Relaxed structures: GaAs0.6875Sb0.3125/Al0.1875Ga0.8125As0.5625Sb0.4375 on AlAs0.9375P0.0625(001)

Each layer is strained to the substrate's lattice, and an alloy is one quasirandom cell.

Bulk GaAs0.6875Sb0.3125, strained in its (001) plane (11 As, 16 Ga and 5 Sb atoms), relaxed in r2SCAN+rVV10:
32
Lattice="7.9946 0 0 0 7.9946 0 0 0 11.8377" pbc="T T T"
Ga 0.11 0.09 0.747
Ga 0.002 3.92 0.818
Ga 3.872 7.989 0.849
Ga 4.004 3.993 0.918
As 1.965 0.016 2.306
Sb 6.012 0.005 2.274
As 1.98 3.983 2.295
As 6.02 3.975 2.31
Ga 1.993 1.991 3.728
Ga 1.98 6.003 3.708
Ga 5.996 2.065 3.818
Ga 6.012 5.912 3.801
As 0.027 1.995 5.18
As 3.965 1.996 5.174
As 0.029 5.997 5.183
As 3.967 5.996 5.175
Ga 0.005 0.001 6.617
Ga 3.992 0.016 6.628
Ga 0.089 3.995 6.559
Ga 3.9 3.982 6.573
As 1.982 3.973 8.049
As 1.987 0.016 8.061
As 6.01 0.035 8.06
Sb 6.004 3.987 8.078
Ga 1.997 5.976 9.421
Ga 1.933 2.012 9.517
Ga 5.991 6.109 9.534
Ga 6.094 1.913 9.631
As 0.05 2.008 11.095
Sb 3.976 2.001 11.109
Sb 0.034 5.995 11.086
Sb 3.957 5.985 11.099

Bulk Al0.1875Ga0.8125As0.5625Sb0.4375, strained in its (001) plane (3 Al, 9 As, 13 Ga and 7 Sb atoms), relaxed in r2SCAN+rVV10:
32
Lattice="7.9946 0 0 0 7.9946 0 0 0 12.0693" pbc="T T T"
Al 7.904 7.994 0.625
Ga 4.09 0.109 0.741
Ga 7.989 3.99 0.749
Ga 4 3.905 0.853
Sb 1.972 0.027 2.224
As 6.039 0.038 2.208
As 1.968 3.951 2.207
As 6.025 3.968 2.207
Ga 5.998 5.983 3.578
Ga 6.082 2.025 3.688
Ga 2.008 5.875 3.664
Ga 1.903 2.103 3.778
As 7.969 2.076 5.238
Sb 7.977 5.95 5.239
Sb 4.013 2.05 5.271
Sb 4.023 5.927 5.256
Al 0.002 0.129 6.654
Ga 3.995 7.979 6.789
Ga 7.976 3.911 6.866
Ga 4.012 3.991 6.988
Sb 1.958 0.032 8.35
Sb 6.035 0.025 8.349
As 1.962 3.955 8.354
As 6.03 3.955 8.358
Ga 1.894 5.901 9.825
Ga 6.098 5.884 9.811
Al 2 2.096 9.945
Ga 5.993 2.095 9.918
As 7.98 2.04 11.342
As 7.98 5.946 11.339
Sb 4.009 5.958 11.341
As 4.013 2.055 11.353

A superlattice of the two layers (4 Al, 31 As, 44 Ga and 17 Sb atoms), relaxed in r2SCAN:
96
Lattice="7.9946 0 0 0 7.9946 0 0 0 35.8678" pbc="T T T"
Ga 0.08 0.084 0.69
Ga 7.971 3.942 0.835
Ga 3.893 7.991 0.767
Ga 4.035 3.995 0.914
As 1.97 0.013 2.229
Sb 6.003 0.005 2.249
As 1.989 3.99 2.27
As 6.019 3.984 2.337
Ga 1.996 1.983 3.685
Ga 1.986 6.015 3.677
Ga 5.995 2.057 3.812
Ga 6.007 5.929 3.803
As 0.036 1.989 5.159
As 3.958 1.991 5.158
As 0.038 6.004 5.166
As 3.961 6.004 5.17
Ga 0.091 3.995 6.54
Ga 0.01 0.002 6.608
Ga 3.989 0.019 6.626
Ga 3.897 3.98 6.561
As 1.98 3.97 8.043
As 1.986 0.017 8.058
As 6.013 0.033 8.055
Sb 6.005 3.984 8.072
Ga 1.998 5.976 9.415
Ga 1.932 2.008 9.516
Ga 5.993 6.109 9.537
Ga 6.096 1.908 9.635
As 0.056 1.998 11.104
Sb 3.971 1.989 11.115
Sb 0.041 6.001 11.09
Sb 3.953 5.993 11.102
Ga 0.116 0.087 12.613
Ga 0.012 3.919 12.651
Ga 3.994 3.992 12.746
Ga 3.862 7.987 12.716
Sb 6.011 0.006 14.135
As 1.982 3.98 14.149
As 6.018 3.976 14.112
As 1.964 0.013 14.203
Ga 1.996 2.012 15.618
Ga 5.996 2.098 15.644
Ga 6.008 5.883 15.626
Ga 1.982 5.978 15.6
As 4 2.029 17.042
As 7.989 2.03 17.049
As 4 5.962 17.041
As 7.988 5.956 17.049
Ga 4.08 0.01 18.432
Al 7.899 7.99 18.407
Ga 0.012 3.992 18.506
Ga 3.981 3.984 18.51
As 6.008 0.018 19.944
As 1.99 3.97 19.942
As 6 3.984 19.909
Sb 1.988 0.008 19.965
Ga 5.993 5.973 21.322
Ga 6.047 2.032 21.399
Ga 2.005 5.872 21.422
Ga 1.931 2.104 21.498
As 7.966 2.083 22.936
Sb 4.013 2.05 23.027
Sb 4.024 5.922 23.01
Sb 7.971 5.954 22.988
Al 0 0.148 24.383
Ga 3.993 7.975 24.542
Ga 7.976 3.905 24.6
Ga 4.013 3.991 24.745
Sb 1.95 0.035 26.097
Sb 6.04 0.027 26.091
As 6.036 3.95 26.108
As 1.958 3.95 26.103
Ga 1.891 5.898 27.576
Ga 6.1 5.885 27.559
Al 2 2.096 27.701
Ga 5.994 2.09 27.67
As 7.979 2.042 29.098
As 4.016 2.061 29.11
As 7.977 5.944 29.094
Sb 4.011 5.959 29.097
Al 7.912 0 30.448
Ga 4.091 0.115 30.568
Ga 7.979 3.99 30.581
Ga 4.012 3.907 30.692
As 6.047 0.043 32.029
As 1.963 3.943 32.03
Sb 1.972 0.033 32.054
As 6.033 3.965 32.074
Ga 6 6.009 33.421
Ga 2.008 5.868 33.476
Ga 6.105 1.998 33.551
Ga 1.887 2.107 33.617
Sb 4.005 2.041 35.093
As 7.986 2.052 35.133
Sb 4.01 5.948 35.08
Sb -0.001 5.967 35.069
